Relaxed structures from a DFT study of these cases:
- trimethylgallium adsorbed on bare Mo(110)
- the reaction GaMe3 → GaMe2* + Me* (GaMe3 = trimethylgallium) on bare Mo(110)
- the reaction GaMe3 → C3H8Ga* + H* (by C-H scission; GaMe3 = trimethylgallium) on bare Mo(110)

They can include metastable forms and reference structures, such as a clean host or a free molecule. Learned potentials proposed many of the starting structures, and made any amorphous part.

A slab (C3GaH9Mo64), relaxed in r2SCAN+rVV10 with the first 32 atoms held:
77
Lattice="10.8912 0 0 -3.6304 10.2683 0 0 0 27.5" pbc="T T F"
Mo 0.908 1.284 6
Mo 3.63 1.284 6
Mo 6.353 1.284 6
Mo 9.076 1.284 6
Mo 0 3.851 6
Mo 2.723 3.851 6
Mo 5.446 3.851 6
Mo 8.168 3.851 6
Mo -0.908 6.418 6
Mo 1.815 6.418 6
Mo 4.538 6.418 6
Mo 7.261 6.418 6
Mo -1.815 8.985 6
Mo 0.908 8.985 6
Mo 3.63 8.985 6
Mo 6.353 8.985 6
Mo 0 0 8.223
Mo 2.723 0 8.223
Mo 5.446 0 8.223
Mo 8.168 0 8.223
Mo -0.908 2.567 8.223
Mo 1.815 2.567 8.223
Mo 4.538 2.567 8.223
Mo 7.261 2.567 8.223
Mo -1.815 5.134 8.223
Mo 0.908 5.134 8.223
Mo 3.63 5.134 8.223
Mo 6.353 5.134 8.223
Mo -2.723 7.701 8.223
Mo 0 7.701 8.223
Mo 2.723 7.701 8.223
Mo 5.446 7.701 8.223
Mo 6.353 1.284 10.448
Mo 9.076 1.287 10.447
Mo -0.003 3.849 10.447
Mo 2.717 3.847 10.445
Mo 8.159 3.857 10.446
Mo -0.908 6.417 10.448
Mo 0.906 8.986 10.446
Mo 6.354 8.991 10.445
Mo 0.91 1.282 10.461
Mo 3.635 1.284 10.454
Mo 5.432 3.863 10.467
Mo 1.825 6.413 10.461
Mo 4.555 6.406 10.477
Mo 7.244 6.427 10.467
Mo -1.814 8.979 10.454
Mo 3.637 8.977 10.46
Mo 0.009 0.014 12.571
Mo 5.435 0.001 12.594
Mo 8.159 0.026 12.568
Mo 4.523 2.54 12.573
Mo 7.266 2.543 12.565
Mo 1.805 2.553 12.571
Mo 9.982 2.568 12.582
Mo -1.791 5.137 12.565
Mo 0.88 5.134 12.569
Mo -2.703 7.724 12.573
Mo -0.005 7.71 12.594
Mo 2.687 7.726 12.556
Mo -0.894 10.258 12.597
Mo 3.588 5.093 12.674
Mo 6.393 5.106 12.682
Mo 5.469 7.754 12.675
H 7.312 4.456 14.516
H 2.593 4.708 14.622
H 5.496 8.819 14.623
Ga 5 6.089 14.774
C 6.613 4.949 15.25
C 3.277 5.228 15.34
C 5.237 8.001 15.341
H 6.235 4.114 15.843
H 7.273 5.583 15.845
H 2.658 5.99 15.815
H 4.313 8.328 15.818
H 3.537 4.442 16.052
H 6.066 8.018 16.052

A slab (C3GaH9Mo64), relaxed in r2SCAN+rVV10 with the first 32 atoms held:
77
Lattice="10.8912 0 0 -3.6304 10.2683 0 0 0 27.5" pbc="T T F"
Mo 0.908 1.284 6
Mo 3.63 1.284 6
Mo 6.353 1.284 6
Mo 9.076 1.284 6
Mo 0 3.851 6
Mo 2.723 3.851 6
Mo 5.446 3.851 6
Mo 8.168 3.851 6
Mo -0.908 6.418 6
Mo 1.815 6.418 6
Mo 4.538 6.418 6
Mo 7.261 6.418 6
Mo -1.815 8.985 6
Mo 0.908 8.985 6
Mo 3.63 8.985 6
Mo 6.353 8.985 6
Mo 0 0 8.223
Mo 2.723 0 8.223
Mo 5.446 0 8.223
Mo 8.168 0 8.223
Mo -0.908 2.567 8.223
Mo 1.815 2.567 8.223
Mo 4.538 2.567 8.223
Mo 7.261 2.567 8.223
Mo -1.815 5.134 8.223
Mo 0.908 5.134 8.223
Mo 3.63 5.134 8.223
Mo 6.353 5.134 8.223
Mo -2.723 7.701 8.223
Mo 0 7.701 8.223
Mo 2.723 7.701 8.223
Mo 5.446 7.701 8.223
Mo 3.629 1.263 10.432
Mo 2.706 3.86 10.444
Mo 5.449 3.854 10.445
Mo 4.539 6.428 10.447
Mo 7.272 6.428 10.427
Mo -1.816 8.982 10.448
Mo 0.896 8.976 10.45
Mo 6.354 8.988 10.446
Mo 0.899 1.279 10.455
Mo 6.357 1.28 10.464
Mo 9.062 1.279 10.459
Mo -0.004 3.851 10.457
Mo 8.18 3.855 10.456
Mo -0.895 6.409 10.468
Mo 1.832 6.421 10.452
Mo 3.62 8.992 10.47
Mo -0.003 0.024 12.589
Mo 2.755 0.009 12.581
Mo 5.466 0.038 12.65
Mo 1.865 2.541 12.58
Mo -0.871 2.581 12.614
Mo 4.474 2.558 12.566
Mo 0.904 5.103 12.633
Mo 3.613 5.122 12.642
Mo 6.389 5.143 12.583
Mo 9.048 5.137 12.624
Mo -0.008 7.724 12.585
Mo 2.724 7.678 12.578
Mo 5.428 7.7 12.583
Mo 8.165 7.694 12.561
Mo 4.573 10.253 12.615
Mo 7.19 2.574 12.682
C -0.618 4.264 14.341
C 7.03 0.776 14.369
Ga 5.268 4.025 14.623
H -0.656 3.215 14.732
H 0.349 4.667 14.739
H 6.06 0.405 14.779
H 7.114 1.817 14.77
H 7.814 0.196 14.901
H -1.402 4.806 14.911
C 5.295 3.75 16.567
H 4.421 3.175 16.872
H 6.196 3.214 16.87
H 5.278 4.718 17.069

A slab (C3GaH9Mo64), relaxed in r2SCAN+rVV10 with the first 32 atoms held:
77
Lattice="10.8912 0 0 -3.6304 10.2683 0 0 0 27.5" pbc="T T F"
Mo 0.908 1.284 6
Mo 3.63 1.284 6
Mo 6.353 1.284 6
Mo 9.076 1.284 6
Mo 0 3.851 6
Mo 2.723 3.851 6
Mo 5.446 3.851 6
Mo 8.168 3.851 6
Mo -0.908 6.418 6
Mo 1.815 6.418 6
Mo 4.538 6.418 6
Mo 7.261 6.418 6
Mo -1.815 8.985 6
Mo 0.908 8.985 6
Mo 3.63 8.985 6
Mo 6.353 8.985 6
Mo 0 0 8.223
Mo 2.723 0 8.223
Mo 5.446 0 8.223
Mo 8.168 0 8.223
Mo -0.908 2.567 8.223
Mo 1.815 2.567 8.223
Mo 4.538 2.567 8.223
Mo 7.261 2.567 8.223
Mo -1.815 5.134 8.223
Mo 0.908 5.134 8.223
Mo 3.63 5.134 8.223
Mo 6.353 5.134 8.223
Mo -2.723 7.701 8.223
Mo 0 7.701 8.223
Mo 2.723 7.701 8.223
Mo 5.446 7.701 8.223
Mo 0.906 1.269 10.436
Mo 8.168 3.851 10.45
Mo 4.543 6.423 10.441
Mo 7.265 6.418 10.444
Mo -1.816 8.984 10.448
Mo 3.634 1.283 10.454
Mo 6.352 1.286 10.451
Mo 9.076 1.287 10.456
Mo 0.006 3.845 10.455
Mo 2.703 3.863 10.471
Mo 5.43 3.858 10.464
Mo -0.89 6.407 10.456
Mo 1.831 6.403 10.47
Mo 0.906 8.984 10.452
Mo 3.625 8.987 10.453
Mo 6.348 8.982 10.459
Mo 5.446 0.005 12.594
Mo 8.162 0.012 12.594
Mo 1.794 2.515 12.572
Mo 4.554 2.542 12.579
Mo 7.261 2.559 12.592
Mo 9.969 2.551 12.582
Mo 6.38 5.133 12.566
Mo 9.058 5.126 12.563
Mo -2.72 7.703 12.582
Mo -0.005 7.725 12.563
Mo 2.741 7.732 12.57
Mo 5.458 7.718 12.563
Mo -3.625 10.266 12.581
Mo -0.909 10.263 12.586
Mo 0.89 5.137 12.733
Mo 3.654 5.175 12.702
H -0.029 5.868 14.494
H 4.704 5.73 14.56
Ga 2.332 4.049 14.796
C 4.018 5.144 15.222
C 0.699 5.314 15.156
H 4.66 4.423 15.73
H 0.061 4.672 15.766
H 1.144 6.104 15.764
H 1.321 1.913 15.866
H 3.658 5.896 15.929
H 3.087 1.915 16.026
C 2.192 2.536 16.067
H 2.096 2.963 17.07

A slab (C3GaH9Mo64), relaxed in r2SCAN+rVV10 with the first 32 atoms held:
77
Lattice="10.8912 0 0 -3.6304 10.2683 0 0 0 27.5" pbc="T T F"
Mo 0.908 1.284 6
Mo 3.63 1.284 6
Mo 6.353 1.284 6
Mo 9.076 1.284 6
Mo 0 3.851 6
Mo 2.723 3.851 6
Mo 5.446 3.851 6
Mo 8.168 3.851 6
Mo -0.908 6.418 6
Mo 1.815 6.418 6
Mo 4.538 6.418 6
Mo 7.261 6.418 6
Mo -1.815 8.985 6
Mo 0.908 8.985 6
Mo 3.63 8.985 6
Mo 6.353 8.985 6
Mo 0 0 8.223
Mo 2.723 0 8.223
Mo 5.446 0 8.223
Mo 8.168 0 8.223
Mo -0.908 2.567 8.223
Mo 1.815 2.567 8.223
Mo 4.538 2.567 8.223
Mo 7.261 2.567 8.223
Mo -1.815 5.134 8.223
Mo 0.908 5.134 8.223
Mo 3.63 5.134 8.223
Mo 6.353 5.134 8.223
Mo -2.723 7.701 8.223
Mo 0 7.701 8.223
Mo 2.723 7.701 8.223
Mo 5.446 7.701 8.223
Mo 3.633 1.284 10.445
Mo 5.428 3.835 10.416
Mo 2.717 3.853 10.448
Mo -1.804 9.002 10.419
Mo 0.907 1.291 10.45
Mo 6.364 1.274 10.465
Mo 9.077 1.284 10.46
Mo 8.173 3.842 10.467
Mo -0.014 3.873 10.463
Mo -0.906 6.421 10.456
Mo 1.817 6.416 10.463
Mo 4.535 6.421 10.453
Mo 7.28 6.403 10.452
Mo 0.912 8.983 10.46
Mo 3.64 8.964 10.454
Mo 6.345 8.984 10.458
Mo 6.305 5.074 12.532
Mo -2.69 7.758 12.546
Mo 5.434 0.009 12.584
Mo 9.971 2.514 12.606
Mo 1.795 2.558 12.588
Mo 4.54 2.566 12.568
Mo 7.224 2.573 12.623
Mo 0.917 5.134 12.569
Mo 3.633 5.134 12.595
Mo 0.022 7.712 12.587
Mo 2.747 7.71 12.591
Mo 5.465 7.721 12.648
Mo -3.571 10.227 12.589
Mo -0.909 10.267 12.577
Mo 4.58 10.265 12.634
Mo -1.831 5.175 12.803
C 8.47 1.705 14.336
H -0.899 4.636 14.619
H 9.445 2.095 14.725
Ga 7.364 6.275 14.661
H 8.409 0.67 14.756
H 7.69 2.274 14.887
C -1.736 5.168 15.159
H 8.709 4.406 15.802
H -1.236 5.924 15.765
H 5.807 7.273 16.418
C 6.74 6.714 16.47
H 6.575 5.796 17.037
H 7.493 7.317 16.982

A slab (C3GaH9Mo64), relaxed in r2SCAN+rVV10 with the first 32 atoms held:
77
Lattice="10.8912 0 0 -3.6304 10.2683 0 0 0 27.5" pbc="T T F"
Mo 0.908 1.284 6
Mo 3.63 1.284 6
Mo 6.353 1.284 6
Mo 9.076 1.284 6
Mo 0 3.851 6
Mo 2.723 3.851 6
Mo 5.446 3.851 6
Mo 8.168 3.851 6
Mo -0.908 6.418 6
Mo 1.815 6.418 6
Mo 4.538 6.418 6
Mo 7.261 6.418 6
Mo -1.815 8.985 6
Mo 0.908 8.985 6
Mo 3.63 8.985 6
Mo 6.353 8.985 6
Mo 0 0 8.223
Mo 2.723 0 8.223
Mo 5.446 0 8.223
Mo 8.168 0 8.223
Mo -0.908 2.567 8.223
Mo 1.815 2.567 8.223
Mo 4.538 2.567 8.223
Mo 7.261 2.567 8.223
Mo -1.815 5.134 8.223
Mo 0.908 5.134 8.223
Mo 3.63 5.134 8.223
Mo 6.353 5.134 8.223
Mo -2.723 7.701 8.223
Mo 0 7.701 8.223
Mo 2.723 7.701 8.223
Mo 5.446 7.701 8.223
Mo 0.905 1.281 10.446
Mo 6.354 1.283 10.443
Mo 8.17 3.85 10.446
Mo -0.909 6.419 10.442
Mo 4.539 6.421 10.447
Mo 0.908 8.983 10.446
Mo 3.618 1.294 10.468
Mo 9.073 1.284 10.45
Mo 0.009 3.838 10.454
Mo 2.714 3.857 10.46
Mo 5.432 3.859 10.468
Mo 1.831 6.413 10.454
Mo 7.267 6.416 10.458
Mo -1.811 8.979 10.458
Mo 3.628 8.987 10.45
Mo 6.354 8.984 10.46
Mo 4.568 2.546 12.548
Mo 8.154 0.01 12.59
Mo 7.275 2.557 12.586
Mo 9.981 2.566 12.581
Mo -1.808 5.132 12.582
Mo 0.897 5.141 12.572
Mo 6.383 5.13 12.567
Mo -2.72 7.7 12.589
Mo 0.004 7.694 12.583
Mo 2.723 7.704 12.582
Mo 5.452 7.713 12.567
Mo -0.893 10.241 12.567
Mo 1.829 10.258 12.586
Mo 7.252 10.258 12.567
Mo 1.784 2.561 12.733
Mo 3.625 5.165 12.733
H 1.973 1.341 14.516
H 4.839 5.394 14.515
Ga 2.104 4.288 14.858
C 2.131 2.23 15.183
C 4.052 4.952 15.183
H 3.098 2.052 15.656
H 4.541 4.1 15.66
H 1.326 2.121 15.913
H 3.886 5.749 15.911
H -0.073 4.735 16.16
C 0.951 5.1 16.247
H 0.947 6.187 16.157
H 1.343 4.827 17.231

A slab (C3GaH9Mo64), relaxed in r2SCAN+rVV10 with the first 32 atoms held:
77
Lattice="10.8912 0 0 -3.6304 10.2683 0 0 0 27.5" pbc="T T F"
Mo 0.908 1.284 6
Mo 3.63 1.284 6
Mo 6.353 1.284 6
Mo 9.076 1.284 6
Mo 0 3.851 6
Mo 2.723 3.851 6
Mo 5.446 3.851 6
Mo 8.168 3.851 6
Mo -0.908 6.418 6
Mo 1.815 6.418 6
Mo 4.538 6.418 6
Mo 7.261 6.418 6
Mo -1.815 8.985 6
Mo 0.908 8.985 6
Mo 3.63 8.985 6
Mo 6.353 8.985 6
Mo 0 0 8.223
Mo 2.723 0 8.223
Mo 5.446 0 8.223
Mo 8.168 0 8.223
Mo -0.908 2.567 8.223
Mo 1.815 2.567 8.223
Mo 4.538 2.567 8.223
Mo 7.261 2.567 8.223
Mo -1.815 5.134 8.223
Mo 0.908 5.134 8.223
Mo 3.63 5.134 8.223
Mo 6.353 5.134 8.223
Mo -2.723 7.701 8.223
Mo 0 7.701 8.223
Mo 2.723 7.701 8.223
Mo 5.446 7.701 8.223
Mo 0.905 1.277 10.445
Mo 0.004 3.83 10.443
Mo 5.453 3.86 10.435
Mo 8.17 3.851 10.45
Mo 4.532 6.444 10.444
Mo -1.81 8.985 10.445
Mo 3.629 9.011 10.436
Mo 3.621 1.289 10.456
Mo 6.349 1.289 10.455
Mo 9.072 1.289 10.46
Mo 2.72 3.851 10.464
Mo -0.905 6.414 10.456
Mo 1.823 6.417 10.459
Mo 7.259 6.421 10.452
Mo 0.917 8.984 10.467
Mo 6.357 8.99 10.463
Mo 4.534 2.601 12.606
Mo 7.252 2.573 12.584
Mo 9.957 2.577 12.562
Mo -1.78 5.134 12.599
Mo 3.662 5.143 12.634
Mo 6.343 5.148 12.599
Mo 0.884 5.18 12.597
Mo -2.72 7.691 12.619
Mo 2.712 7.71 12.647
Mo 5.409 7.719 12.569
Mo -0.05 7.751 12.607
Mo 7.236 10.245 12.567
Mo -0.912 10.259 12.583
Mo 1.808 10.267 12.598
Mo 4.511 10.258 12.589
Mo 1.824 2.524 12.71
H 7.808 6.041 13.704
C 2.316 6.07 14.126
H 0.551 2.199 14.525
H 1.301 5.709 14.516
Ga 3.202 3.515 14.806
H 2.727 6.523 15.037
C 1.3 2.729 15.163
H 0.765 3.559 15.628
H 1.556 1.98 15.917
H 4.747 4.588 16.537
C 3.904 3.901 16.597
H 4.244 2.969 17.053
H 3.125 4.332 17.228
